Relaxed structures: SrSnTeO6

Films of SrSnTeO6 with (11-20) faces were cut to different thicknesses. Each has the bulk's composition, and bare surfaces. Indices refer to the conventional cell of the ordered crystal (P312). The in-plane lattice was held at the bulk's, and all atoms relaxed.

SrSnTeO6 (P312), relaxed in HSE06:
{"group": "P312", "cell": {"a": 5.308, "c": 5.382}, "sites": [["O", "6l", 0.3852, 0.0191, 0.7028], ["Sn", "1d", "1/3", "2/3", 0.5], ["Sr", "1a", 0, 0, 0], ["Te", "1f", "2/3", "1/3", 0.5]]}

The (11-20) surface of SrSnTeO6 (P312), 5.3 Å film, relaxed in HSE06:
18
Lattice="5.3816 0 0 0 9.1932 0 0 0 17.8017" pbc="T T F"
O 4.327 2.823 6.6
O 4.359 6.6 6.779
Sr 0.365 4.597 7.054
O 2.4 9.062 7.176
Sn 3.502 1.532 7.684
Te 3.434 7.662 7.894
O 1.762 2.688 8.065
O 1.909 6.5 8.074
O 4.688 9.098 8.23
O 0.694 4.502 9.571
O 3.473 1.903 9.728
O 3.62 7.285 9.736
Te 1.947 3.066 9.908
Sn 1.879 6.129 10.117
O 2.982 4.466 10.626
Sr 5.017 0 10.748
O 1.023 2.003 11.022
O 1.054 7.419 11.201

The (11-20) surface of SrSnTeO6 (P312), 5.3 Å film, relaxed in PBEsol:
18
Lattice="5.3408 0 0 0 9.2244 0 0 0 17.8017" pbc="T T F"
O 4.268 2.866 6.595
O 4.346 6.616 6.738
Sr 0.356 4.613 7.082
O 2.358 9.092 7.153
Sn 3.469 1.54 7.678
Te 3.422 7.684 7.876
O 1.697 2.676 8.066
O 1.879 6.506 8.063
O 4.691 9.14 8.219
O 0.65 4.528 9.583
O 3.462 1.894 9.739
O 3.644 7.289 9.736
Te 1.919 3.072 9.926
Sn 1.872 6.153 10.124
O 2.983 4.48 10.648
Sr 4.985 0.001 10.72
O 0.995 2.003 11.063
O 1.073 7.479 11.207

The (11-20) surface of SrSnTeO6 (P312), 5.3 Å film, relaxed in r2SCAN:
18
Lattice="5.3662 0 0 0 9.2126 0 0 0 17.8017" pbc="T T F"
O 4.281 2.856 6.602
O 4.363 6.617 6.751
Sr 0.38 4.61 7.047
O 2.382 9.078 7.172
Sn 3.485 1.536 7.686
Te 3.44 7.675 7.884
O 1.717 2.667 8.07
O 1.905 6.504 8.063
O 4.696 9.126 8.225
O 0.671 4.52 9.577
O 3.462 1.898 9.738
O 3.649 7.273 9.731
Te 1.927 3.069 9.918
Sn 1.881 6.143 10.116
O 2.985 4.471 10.629
Sr 4.986 0.004 10.755
O 1.004 2.011 11.051
O 1.085 7.463 11.2

The (11-20) surface of SrSnTeO6 (P312), 8.0 Å film, relaxed in HSE06:
27
Lattice="5.3816 0 0 0 9.1932 0 0 0 20.4645" pbc="T T F"
O 4.204 2.898 6.565
O 4.037 6.494 6.568
O 2.049 9.112 7.517
Sn 3.314 1.578 7.553
Sr 0.061 4.575 7.61
O 4.558 9.104 7.565
Te 3.3 7.687 7.692
O 1.905 6.491 8.344
O 1.873 2.869 8.493
O 4.005 7.383 9.428
O 3.889 1.734 9.52
O 3.879 4.473 9.736
Sr 0 0.022 10.232
Te 2.691 3.02 10.232
Sn 2.691 6.058 10.232
O 1.502 4.473 10.729
O 1.492 1.734 10.944
O 1.376 7.383 11.036
O 3.509 2.869 11.972
O 3.476 6.491 12.12
Te 2.082 7.687 12.773
Sn 2.068 1.578 12.911
Sr 5.321 4.575 12.854
O 0.824 9.104 12.9
O 3.333 9.112 12.947
O 1.177 2.898 13.899
O 1.345 6.494 13.896

The (11-20) surface of SrSnTeO6 (P312), 8.0 Å film, relaxed in PBEsol:
27
Lattice="5.3408 0 0 0 9.2244 0 0 0 20.4645" pbc="T T F"
O 4.207 2.93 6.569
O 4.017 6.491 6.553
Sn 3.3 1.589 7.537
O 4.559 9.136 7.548
O 2.003 9.154 7.521
Sr 0.062 4.602 7.66
Te 3.277 7.709 7.675
O 1.856 6.51 8.341
O 1.841 2.887 8.475
O 4.01 7.392 9.424
O 3.886 1.731 9.518
O 3.886 4.493 9.75
Sr 0 0.01 10.232
Te 2.67 3.027 10.232
Sn 2.67 6.081 10.232
O 1.455 4.493 10.715
O 1.455 1.731 10.947
O 1.331 7.392 11.041
O 3.5 2.887 11.989
O 3.485 6.51 12.124
Sr 5.278 4.602 12.805
Te 2.063 7.709 12.79
Sn 2.041 1.589 12.927
O 0.781 9.136 12.917
O 3.338 9.154 12.944
O 1.133 2.93 13.896
O 1.323 6.491 13.912

The (11-20) surface of SrSnTeO6 (P312), 8.0 Å film, relaxed in r2SCAN:
27
Lattice="5.3662 0 0 0 9.2126 0 0 0 20.4645" pbc="T T F"
O 3.881 6.468 6.549
O 4.107 2.924 6.553
O 4.433 9.114 7.396
Sn 3.22 1.586 7.538
Sr 0.011 4.598 7.606
Te 3.185 7.701 7.674
O 1.916 9.151 7.7
O 1.804 6.496 8.382
O 1.803 2.881 8.513
O 3.979 7.407 9.38
O 3.875 1.731 9.486
O 3.864 4.485 9.7
Sr 0 0.013 10.232
Te 2.683 3.023 10.232
Sn 2.683 6.071 10.232
O 1.502 4.485 10.764
O 1.491 1.731 10.978
O 1.388 7.407 11.084
O 3.564 2.881 11.951
O 3.563 6.496 12.082
Te 2.182 7.701 12.791
O 3.45 9.151 12.764
Sn 2.146 1.586 12.926
Sr 5.355 4.598 12.859
O 0.934 9.114 13.068
O 1.259 2.924 13.911
O 1.486 6.468 13.916

The (11-20) surface of SrSnTeO6 (P312), 10.7 Å film, relaxed in HSE06:
36
Lattice="5.3816 0 0 0 9.1932 0 0 0 23.1274" pbc="T T F"
O 4.079 2.924 6.541
O 3.763 6.451 6.563
O 4.428 9.079 7.408
Sn 3.244 1.587 7.557
Sr 5.337 4.586 7.604
Te 3.174 7.687 7.729
O 1.943 9.152 7.718
O 1.755 2.778 8.542
O 1.747 6.597 8.491
O 4.02 7.366 9.379
O 3.928 1.766 9.474
O 3.763 4.503 9.555
Sr 0.248 9.19 9.932
Te 2.688 3.041 10.206
Sn 2.665 6.082 10.291
O 1.509 4.464 10.774
O 1.662 1.673 11.073
O 1.699 7.603 11.258
O 3.682 3.006 11.87
O 3.719 6.27 12.054
O 3.872 9.061 12.354
Sn 2.716 1.485 12.836
Te 2.693 7.638 12.922
Sr 5.133 4.593 13.195
O 1.618 9.1 13.572
O 1.361 2.769 13.748
O 1.453 6.363 13.653
O 3.634 2.001 14.636
O 3.627 7.374 14.585
Te 2.208 3.09 15.398
O 3.438 4.555 15.409
Sr 0.045 9.183 15.523
Sn 2.138 6.183 15.57
O 0.953 4.482 15.719
O 1.619 1.854 16.564
O 1.303 7.521 16.586

The (11-20) surface of SrSnTeO6 (P312), 10.7 Å film, relaxed in PBEsol:
36
Lattice="5.3408 0 0 0 9.2244 0 0 0 23.1274" pbc="T T F"
O 4.148 2.95 6.538
O 3.815 6.433 6.575
O 4.487 9.105 7.39
Sn 3.288 1.599 7.535
Sr 0.027 4.6 7.66
Te 3.206 7.706 7.717
O 1.961 9.196 7.687
O 1.756 2.769 8.506
O 1.728 6.641 8.477
O 4.039 7.399 9.401
O 3.962 1.765 9.474
O 3.784 4.53 9.549
Sr 0.328 9.219 9.835
Te 2.691 3.051 10.194
Sn 2.655 6.106 10.291
O 1.466 4.48 10.722
O 1.645 1.665 11.056
O 1.667 7.642 11.241
O 3.674 3.03 11.886
O 3.696 6.278 12.072
O 3.874 9.092 12.405
Sn 2.686 1.494 12.837
Te 2.649 7.663 12.934
Sr 5.013 4.607 13.292
O 1.557 9.143 13.578
O 1.301 2.786 13.726
O 1.378 6.377 13.653
O 3.585 7.381 14.621
O 3.613 2.028 14.65
Te 2.135 3.094 15.41
O 3.38 4.583 15.44
Sr 5.313 9.212 15.468
Sn 2.053 6.211 15.593
O 0.854 4.493 15.737
O 1.526 1.821 16.552
O 1.192 7.563 16.59

The (11-20) surface of SrSnTeO6 (P312), 10.7 Å film, relaxed in r2SCAN:
36
Lattice="5.3662 0 0 0 9.2126 0 0 0 23.1274" pbc="T T F"
O 4.068 2.942 6.542
O 3.734 6.441 6.566
O 4.408 9.096 7.381
Sn 3.222 1.594 7.546
Sr 5.337 4.607 7.625
Te 3.147 7.7 7.721
O 1.908 9.18 7.739
O 1.717 2.78 8.54
O 1.7 6.618 8.494
O 4.004 7.374 9.376
O 3.912 1.766 9.471
O 3.742 4.516 9.546
Sr 0.245 9.204 9.92
Te 2.665 3.046 10.206
Sn 2.641 6.095 10.291
O 1.472 4.475 10.782
O 1.644 1.671 11.084
O 1.686 7.627 11.259
O 3.68 3.021 11.868
O 3.723 6.277 12.044
O 3.894 9.081 12.345
Sn 2.725 1.489 12.836
Te 2.701 7.652 12.922
Sr 5.121 4.598 13.208
O 1.625 9.123 13.581
O 1.455 6.372 13.656
O 1.362 2.768 13.751
O 3.667 2.011 14.633
O 3.65 7.387 14.587
Te 2.219 3.094 15.406
O 3.458 4.574 15.389
Sr 0.029 0.001 15.503
Sn 2.144 6.2 15.581
O 0.958 4.489 15.746
O 1.632 1.835 16.561
O 1.298 7.548 16.585
